Relaxed surfaces of TiRh2Ni (P42/mmc)

Miller indices refer to the conventional cell with roughly a = 3.7 Å, c = 7.7 Å. A slab's termination, or an adsorbate's site, needn't be the most stable one. Unless it was free, the lattice is the bulk crystal's, which may come from another functional.

A (112) slab (10 Ni, 20 Rh and 10 Ti atoms), relaxed in r2SCAN:
40
Lattice="5.236 0 0 0 9.2859 0 0 0 23.3485" pbc="T T F"
Rh 2.572 1.584 7.359
Ni 1.32 3.937 7.434
Rh 3.961 3.891 7.384
Rh 0.046 6.227 7.359
Rh 3.893 8.534 7.384
Ni 1.298 8.58 7.434
Ti 0.009 1.615 7.482
Ti 2.609 6.258 7.482
Ti 2.629 0.106 9.457
Rh 5.235 0.108 9.518
Rh 1.301 2.421 9.525
Ni 3.923 2.426 9.521
Ti 5.225 4.749 9.457
Rh 2.619 4.751 9.518
Rh 1.317 7.064 9.525
Ni 3.931 7.069 9.521
Ni 1.309 0.952 11.674
Rh 3.927 0.952 11.674
Rh 0.01 3.274 11.674
Ti 2.633 3.274 11.674
Ni 1.309 5.595 11.674
Rh 3.927 5.595 11.674
Rh 2.608 7.917 11.674
Ti 5.221 7.917 11.674
Rh 2.619 1.797 13.831
Rh 1.301 4.127 13.823
Ni 3.923 4.122 13.828
Rh 5.235 6.44 13.831
Rh 1.317 8.77 13.823
Ni 3.931 8.765 13.828
Ti 5.225 1.799 13.891
Ti 2.629 6.442 13.891
Ti 2.609 0.29 15.866
Ni 1.32 2.61 15.915
Ti 0.009 4.933 15.866
Ni 1.298 7.253 15.915
Rh 0.046 0.321 15.989
Rh 3.961 2.657 15.964
Rh 2.572 4.964 15.989
Rh 3.893 7.299 15.964

A (001) slab (4 Ni, 8 Rh and 4 Ti atoms), relaxed in r2SCAN with the first 8 atoms held:
16
Lattice="3.7024 0 0 0 3.7024 0 0 0 28.1205" pbc="T T F"
Ti 0 0 11.184
Rh 1.851 1.851 11.184
Ni 1.851 0 13.102
Rh 0 1.851 13.102
Ti 0 0 15.019
Rh 1.851 1.851 15.019
Rh 1.851 0 16.936
Ni 0 1.851 16.936
Rh 1.851 1.851 7.318
Ti 0 0 7.498
Rh 1.851 0 9.257
Ni 0 1.851 9.259
Rh 1.851 1.851 18.841
Ti 0 0 18.869
Ni 1.851 0 20.608
Rh 0 1.851 20.715

A (113) slab (24 Ni, 48 Rh and 24 Ti atoms), relaxed in r2SCAN:
96
Lattice="5.236 0 0 0 21.9543 0 0 0 25.674" pbc="T T F"
Rh 2.628 1.275 7.444
Ti 0.033 1.461 7.603
Ni 1.346 3.639 7.904
Rh 3.975 3.599 7.859
Rh 1.302 14.595 7.938
Ni 3.941 14.699 7.976
Rh 0.054 5.886 8.279
Rh 2.665 16.853 8.293
Ti 2.617 5.897 8.415
Ti 0.021 16.854 8.421
Rh 3.898 8.148 8.749
Ni 1.296 8.181 8.807
Rh 1.24 19.102 8.751
Ni 3.906 19.128 8.79
Rh 5.164 21.407 9.037
Ti 2.596 21.442 9.147
Rh 2.565 10.429 9.19
Ti 0.001 10.469 9.302
Rh 3.953 12.672 9.575
Rh 1.308 1.729 9.685
Ni 3.924 1.751 9.686
Ni 1.314 12.716 9.682
Ti 5.234 4.031 10.036
Rh 2.62 4.026 10.129
Ti 2.593 15.031 10.097
Rh 5.215 14.964 10.133
Rh 1.316 6.291 10.569
Ni 3.935 6.29 10.566
Ni 1.314 17.268 10.576
Rh 3.935 17.264 10.573
Ti 2.633 8.58 10.942
Rh 5.235 8.577 11.01
Rh 2.62 19.549 10.989
Ti 0.009 19.553 10.989
Ni 1.303 21.813 11.445
Rh 3.92 21.822 11.428
Rh 1.307 10.849 11.468
Ni 3.932 10.85 11.476
Rh 0.003 2.149 11.945
Ti 0.001 13.081 11.9
Rh 2.64 13.121 11.91
Ti 2.626 2.146 11.994
Ni 1.306 4.422 12.4
Rh 3.93 4.424 12.401
Rh 1.305 15.396 12.391
Ni 3.924 15.398 12.389
Rh 2.603 6.698 12.837
Ti 5.218 6.685 12.839
Ti 2.6 17.687 12.835
Rh 5.221 17.673 12.837
Ni 1.306 8.973 13.285
Rh 3.923 8.975 13.283
Rh 1.312 19.947 13.273
Ni 3.924 19.949 13.274
Ti 0.008 0.27 13.68
Rh 2.621 0.268 13.729
Rh 0.022 11.25 13.764
Ti 2.619 11.29 13.774
Rh 1.302 2.549 14.246
Ni 3.921 2.558 14.229
Ni 1.314 13.521 14.198
Rh 3.925 13.522 14.206
Rh 0.002 4.822 14.685
Ti 2.627 4.818 14.685
Ti 0.015 15.792 14.732
Rh 2.617 15.794 14.664
Rh 1.317 7.107 15.101
Ni 3.932 7.104 15.098
Ni 1.317 18.081 15.108
Rh 3.934 18.08 15.105
Rh 2.597 9.408 15.541
Rh 0.002 20.345 15.545
Ti 5.211 9.34 15.577
Ti 2.616 20.34 15.638
Ni 1.306 0.666 15.988
Rh 3.926 0.688 15.989
Ni 3.932 11.655 15.992
Rh 1.335 11.7 16.099
Ti 2.619 13.903 16.372
Ti 5.214 2.929 16.527
Rh 5.184 13.942 16.484
Rh 2.546 2.965 16.637
Ni 1.288 5.244 16.884
Rh 3.858 5.269 16.923
Rh 1.28 16.223 16.925
Ni 3.914 16.19 16.867
Ti 2.639 7.517 17.253
Ti 5.235 18.474 17.259
Rh 0.047 7.518 17.381
Rh 2.672 18.486 17.395
Ni 1.323 9.672 17.698
Rh 3.92 9.776 17.736
Ni 3.964 20.732 17.77
Rh 1.357 20.772 17.815
Ti 2.651 0.956 18.071
Rh 0.01 1.142 18.23

A (111) slab (20 Ni, 40 Rh and 20 Ti atoms), relaxed in r2SCAN:
80
Lattice="5.236 0 0 0 16.2068 0 0 0 27.0881" pbc="T T F"
Rh 2.596 5.413 7.45
Ti 0.008 5.417 7.567
Rh 1.324 3.167 8.033
Ni 3.912 3.265 8.055
Ni 1.391 11.262 8.117
Rh 4.085 11.252 8.082
Rh 5.159 0.974 8.6
Rh 2.582 9.045 8.598
Ti 2.61 1.027 8.712
Ti 0.005 9.077 8.697
Rh 3.948 6.872 9.146
Ni 1.314 6.86 9.17
Rh 1.254 14.958 9.234
Ni 3.894 14.992 9.263
Ti 2.61 4.596 9.796
Rh 2.621 12.742 9.78
Ti 5.224 12.703 9.834
Rh 0 4.619 9.852
Rh 1.308 10.474 10.449
Ni 1.296 2.371 10.479
Rh 3.913 2.364 10.476
Ni 3.924 10.464 10.451
Ti 5.234 0.109 11.013
Ti 2.617 8.218 11.044
Rh 2.606 0.122 11.068
Rh 0.009 8.215 11.059
Rh 1.305 5.979 11.717
Ni 3.935 5.987 11.697
Ni 1.309 14.08 11.682
Rh 3.929 14.082 11.686
Rh 2.622 3.751 12.323
Rh 0.006 11.86 12.295
Ti 2.62 11.879 12.289
Ti 0.002 3.758 12.358
Rh 1.302 1.507 12.928
Ni 3.92 1.503 12.931
Ni 1.314 9.618 12.9
Rh 3.921 9.62 12.902
Ti 0.004 7.38 13.544
Rh 2.631 7.38 13.544
Ti 2.612 15.484 13.544
Rh 5.23 15.484 13.544
Ni 1.314 5.143 14.188
Rh 3.921 5.14 14.186
Rh 1.302 13.254 14.16
Ni 3.92 13.258 14.157
Ti 0.002 11.003 14.73
Rh 0.006 2.901 14.793
Ti 2.62 2.882 14.799
Rh 2.622 11.009 14.765
Ni 1.309 0.681 15.406
Rh 3.929 0.678 15.402
Rh 1.305 8.781 15.371
Ni 3.935 8.774 15.391
Rh 0.009 6.546 16.029
Ti 2.617 6.542 16.044
Rh 2.606 14.639 16.02
Ti 5.234 14.652 16.075
Rh 1.308 4.286 16.639
Ni 3.924 4.297 16.637
Ni 1.296 12.39 16.609
Rh 3.913 12.396 16.612
Rh 0 10.142 17.236
Rh 2.621 2.019 17.309
Ti 5.224 2.058 17.254
Ti 2.61 10.164 17.292
Ni 3.894 15.975 17.825
Ni 1.314 7.9 17.918
Rh 3.948 7.889 17.942
Rh 1.254 16.01 17.855
Ti 0.005 5.684 18.391
Ti 2.61 13.734 18.376
Rh 2.582 5.716 18.49
Rh 5.159 13.787 18.488
Ni 1.391 3.499 18.971
Rh 4.085 3.509 19.006
Ni 3.912 11.496 19.033
Rh 1.324 11.594 19.055
Ti 0.008 9.344 19.521
Rh 2.596 9.348 19.638
